Relaxed structures from a DFT study of Si on Zr's site next to interstitial H in ZrO2 (P21/c)

They can include metastable forms, forms that only their symmetry keeps from distorting, and reference structures, such as a clean host or a free molecule. Many lattices were held, and may come from another functional. Learned potentials proposed many of the starting structures, and made any amorphous part.

A supercell with the defect (1 H, 48 O, 1 Si and 23 Zr atoms, charge -1), relaxed in HSE06:
73
Lattice="-6.0151 5.2249 5.2704 -6.0151 -5.2249 5.2704 3.43 0 10.5114" pbc="T T T"
O -3.494 0.874 3.43
Zr -1.732 -0.194 3.74
Zr -4.675 -2.826 4.198
Zr -4.683 2.383 4.191
O -2.888 -1.778 4.44
O -5.59 -1.124 5.192
O -1.128 1.279 5.201
O -0.594 -1.255 5.389
O -5.787 3.899 5.416
O -3.943 1.692 6.05
O -3.873 -3.503 6.052
Zr -2.184 -2.389 6.342
Zr -2.253 2.83 6.366
H -6.78 -2.557 6.546
Zr -5.134 -4.961 6.8
Zr -5.158 0.143 6.782
Zr 0.044 0.227 6.789
O -3.388 -0.914 7.1
O -6.694 1.316 7.769
O -1.541 1.34 7.772
O -6.56 -4.045 7.98
O -1.057 -1.338 8.008
O -6.217 3.819 8.02
O -6.097 -1.196 8.21
O -4.222 -4.218 8.658
O -9.476 0.892 8.652
O 0.8 0.937 8.711
O -4.293 0.953 8.658
Zr -7.742 -0.227 9.026
Zr -2.654 -0.239 8.979
Zr 2.54 -0.227 9.012
Zr -0.5 2.373 9.349
Zr -5.577 -2.83 9.417
Zr -5.522 2.374 9.403
O -8.986 -1.725 9.737
O -3.83 3.53 9.749
O -3.839 -1.678 9.771
O -7.067 1.257 10.402
O -1.955 1.265 10.389
O -1.484 -1.26 10.619
O -6.69 -1.279 10.719
O -4.772 -3.53 11.302
O -4.743 1.686 11.316
O 0.264 1.877 11.351
Zr -3.066 -2.379 11.599
Zr -3.069 2.854 11.631
Zr -5.953 0.215 12.073
Zr -0.815 0.183 12.066
O 0.926 -0.833 12.309
O -4.288 -0.961 12.443
O -9.44 -0.9 12.389
O -4.262 4.332 12.367
O -2.404 -3.865 13.002
O -7.497 1.339 13.022
O -2.39 1.33 13.037
O -1.899 -1.339 13.182
O -7.102 -1.349 13.299
O -1.933 3.883 13.283
O -5.181 0.901 13.956
Zr -8.667 -0.191 14.257
Zr -3.416 -0.2 14.252
Zr -6.378 2.395 14.676
O -4.693 3.52 14.996
O -4.767 -1.646 15.103
O -2.651 -4.097 15.572
O -7.963 1.293 15.66
O -2.875 1.303 15.665
O -7.526 -1.249 15.924
O -5.653 1.731 16.581
Si -4.641 -2.15 16.673
Zr -3.908 2.823 16.901
Zr -6.886 0.284 17.325
O -5.155 -0.92 17.604

A supercell with the defect (1 H, 48 O, 1 Si and 23 Zr atoms, charge -1), relaxed in PBEsol:
73
Lattice="-6.0151 5.2249 5.2704 -6.0151 -5.2249 5.2704 3.43 0 10.5114" pbc="T T T"
O -3.501 0.859 3.444
Zr -1.728 -0.202 3.743
Zr -4.678 -2.833 4.19
Zr -4.689 2.377 4.187
O -2.882 -1.792 4.426
O -5.586 -1.128 5.192
O -1.138 1.274 5.206
O -0.585 -1.255 5.382
O -5.779 3.904 5.408
O -3.882 -3.492 6.065
O -3.953 1.705 6.064
Zr -2.181 -2.385 6.344
Zr -2.251 2.835 6.368
H -6.74 -2.555 6.556
Zr -5.144 -4.957 6.799
Zr -5.166 0.152 6.78
Zr 0.036 0.233 6.789
O -3.384 -0.899 7.084
O -6.703 1.323 7.778
O -1.555 1.341 7.775
O -6.577 -4.031 7.974
O -1.049 -1.34 8.002
O -6.206 3.825 8.013
O -6.089 -1.2 8.202
O -4.236 -4.232 8.67
O -9.48 0.879 8.665
O -4.299 0.939 8.673
O 0.794 0.925 8.721
Zr -7.739 -0.234 9.027
Zr -2.648 -0.245 8.98
Zr 2.544 -0.231 9.01
Zr -0.507 2.37 9.35
Zr -5.586 -2.834 9.419
Zr -5.531 2.367 9.405
O -8.981 -1.741 9.723
O -3.824 3.515 9.736
O -3.832 -1.698 9.751
O -7.077 1.253 10.412
O -1.966 1.262 10.398
O -1.476 -1.258 10.614
O -6.682 -1.28 10.713
O -4.78 -3.514 11.317
O -4.752 1.702 11.331
O 0.26 1.879 11.36
Zr -3.06 -2.378 11.599
Zr -3.064 2.859 11.632
Zr -5.961 0.219 12.074
Zr -0.817 0.191 12.062
O 0.932 -0.821 12.297
O -9.437 -0.886 12.375
O -4.28 -0.944 12.424
O -4.257 4.346 12.353
O -2.411 -3.865 13.009
O -7.509 1.341 13.03
O -2.397 1.334 13.042
O -1.89 -1.344 13.179
O -7.095 -1.349 13.289
O -1.923 3.882 13.276
O -5.187 0.889 13.97
Zr -3.411 -0.206 14.249
Zr -8.665 -0.197 14.257
Zr -6.385 2.388 14.677
O -4.688 3.508 14.984
O -4.759 -1.66 15.078
O -2.669 -4.087 15.581
O -7.973 1.29 15.666
O -2.887 1.3 15.672
O -7.515 -1.248 15.915
O -5.66 1.746 16.596
Si -4.618 -2.149 16.667
Zr -3.903 2.83 16.902
Zr -6.888 0.283 17.322
O -5.142 -0.899 17.593

A supercell with the defect (1 H, 48 O, 1 Si and 23 Zr atoms, charge -1), relaxed in RPBE:
73
Lattice="-6.0151 5.2249 5.2704 -6.0151 -5.2249 5.2704 3.43 0 10.5114" pbc="T T T"
O -3.523 0.828 3.472
Zr -1.733 -0.195 3.742
Zr -4.686 -2.833 4.188
Zr -4.691 2.38 4.185
O -2.865 -1.822 4.388
O -5.573 -1.127 5.19
O -1.154 1.268 5.209
O -0.572 -1.254 5.374
O -5.767 3.911 5.401
O -3.904 -3.466 6.089
O -3.973 1.73 6.091
Zr -2.183 -2.389 6.338
Zr -2.255 2.833 6.371
H -6.732 -2.531 6.55
Zr -5.159 -4.952 6.799
Zr -5.17 0.146 6.779
Zr 0.035 0.228 6.787
O -3.365 -0.872 7.054
O -6.717 1.328 7.785
O -1.567 1.343 7.781
O -6.605 -4.011 7.965
O -1.034 -1.345 7.995
O -6.188 3.832 8.008
O -6.079 -1.203 8.192
O -4.263 -4.261 8.7
O -9.501 0.846 8.695
O -4.31 0.922 8.7
O 0.778 0.9 8.748
Zr -7.741 -0.235 9.025
Zr -2.645 -0.243 8.978
Zr 2.543 -0.225 9.011
Zr -5.594 -2.829 9.417
Zr -5.534 2.373 9.405
Zr -0.503 2.371 9.355
O -8.961 -1.772 9.69
O -3.817 -1.72 9.724
O -3.804 3.491 9.709
O -7.091 1.248 10.416
O -1.97 1.26 10.407
O -1.461 -1.257 10.606
O -6.671 -1.282 10.708
O -4.8 -3.489 11.345
O -4.77 1.725 11.361
O 0.27 1.89 11.391
Zr -3.06 -2.383 11.597
Zr -3.062 2.855 11.633
Zr -5.966 0.215 12.073
Zr -0.814 0.187 12.057
O -9.42 -0.857 12.341
O 0.956 -0.789 12.259
O -4.238 4.371 12.323
O -4.265 -0.922 12.397
O -2.425 -3.867 13.014
O -7.526 1.344 13.032
O -2.412 1.337 13.044
O -1.877 -1.352 13.174
O -7.08 -1.353 13.284
O -1.907 3.879 13.27
O -5.212 0.853 14.004
Zr -3.412 -0.205 14.25
Zr -8.664 -0.195 14.255
Zr -6.387 2.389 14.675
O -4.669 3.477 14.95
O -4.73 -1.697 15.059
O -2.701 -4.073 15.59
O -7.986 1.285 15.67
O -2.903 1.294 15.676
O -7.497 -1.248 15.91
O -5.68 1.775 16.629
Si -4.599 -2.152 16.662
Zr -3.904 2.827 16.902
Zr -6.887 0.276 17.324
O -5.109 -0.873 17.555

A supercell with the defect (1 H, 48 O, 1 Si and 23 Zr atoms, charge -1), relaxed in r2SCAN:
73
Lattice="-6.0151 5.2249 5.2704 -6.0151 -5.2249 5.2704 3.43 0 10.5114" pbc="T T T"
O -3.507 0.854 3.449
Zr -1.735 -0.195 3.742
Zr -4.68 -2.827 4.189
Zr -4.689 2.384 4.186
O -2.879 -1.798 4.415
O -5.58 -1.124 5.188
O -1.14 1.273 5.208
O -0.584 -1.257 5.38
O -5.777 3.904 5.406
O -3.885 -3.489 6.068
O -3.955 1.707 6.067
Zr -2.182 -2.393 6.342
Zr -2.254 2.83 6.37
H -6.763 -2.54 6.54
Zr -5.149 -4.956 6.799
Zr -5.162 0.145 6.78
Zr 0.038 0.225 6.788
O -3.377 -0.895 7.078
O -6.704 1.323 7.78
O -1.553 1.341 7.78
O -6.584 -4.029 7.975
O -1.046 -1.341 8
O -6.203 3.827 8.012
O -6.089 -1.199 8.197
O -4.241 -4.234 8.676
O -9.484 0.873 8.67
O -4.301 0.938 8.678
O 0.792 0.923 8.729
Zr -7.741 -0.231 9.026
Zr -2.649 -0.24 8.981
Zr 2.542 -0.225 9.011
Zr -5.587 -2.828 9.417
Zr -5.53 2.376 9.403
Zr -0.501 2.376 9.351
O -8.977 -1.743 9.718
O -3.821 3.515 9.733
O -3.831 -1.695 9.751
O -7.078 1.252 10.413
O -1.961 1.264 10.399
O -1.473 -1.259 10.611
O -6.68 -1.283 10.711
O -4.782 -3.516 11.321
O -4.752 1.699 11.335
O 0.268 1.886 11.372
Zr -3.062 -2.386 11.6
Zr -3.065 2.852 11.633
Zr -5.96 0.212 12.072
Zr -0.814 0.186 12.058
O 0.938 -0.814 12.287
O -4.253 4.347 12.349
O -9.432 -0.88 12.368
O -4.28 -0.949 12.425
O -2.413 -3.868 13.01
O -7.51 1.34 13.031
O -2.4 1.332 13.042
O -1.889 -1.345 13.175
O -7.092 -1.349 13.289
O -1.92 3.881 13.273
O -5.193 0.881 13.976
Zr -8.666 -0.191 14.257
Zr -3.415 -0.204 14.251
Zr -6.383 2.394 14.675
O -4.684 3.503 14.977
O -4.752 -1.664 15.091
O -2.674 -4.085 15.582
O -7.973 1.29 15.668
O -2.886 1.3 15.671
O -7.513 -1.249 15.915
O -5.66 1.745 16.6
Si -4.626 -2.15 16.67
Zr -3.904 2.824 16.902
Zr -6.884 0.277 17.324
O -5.137 -0.905 17.586
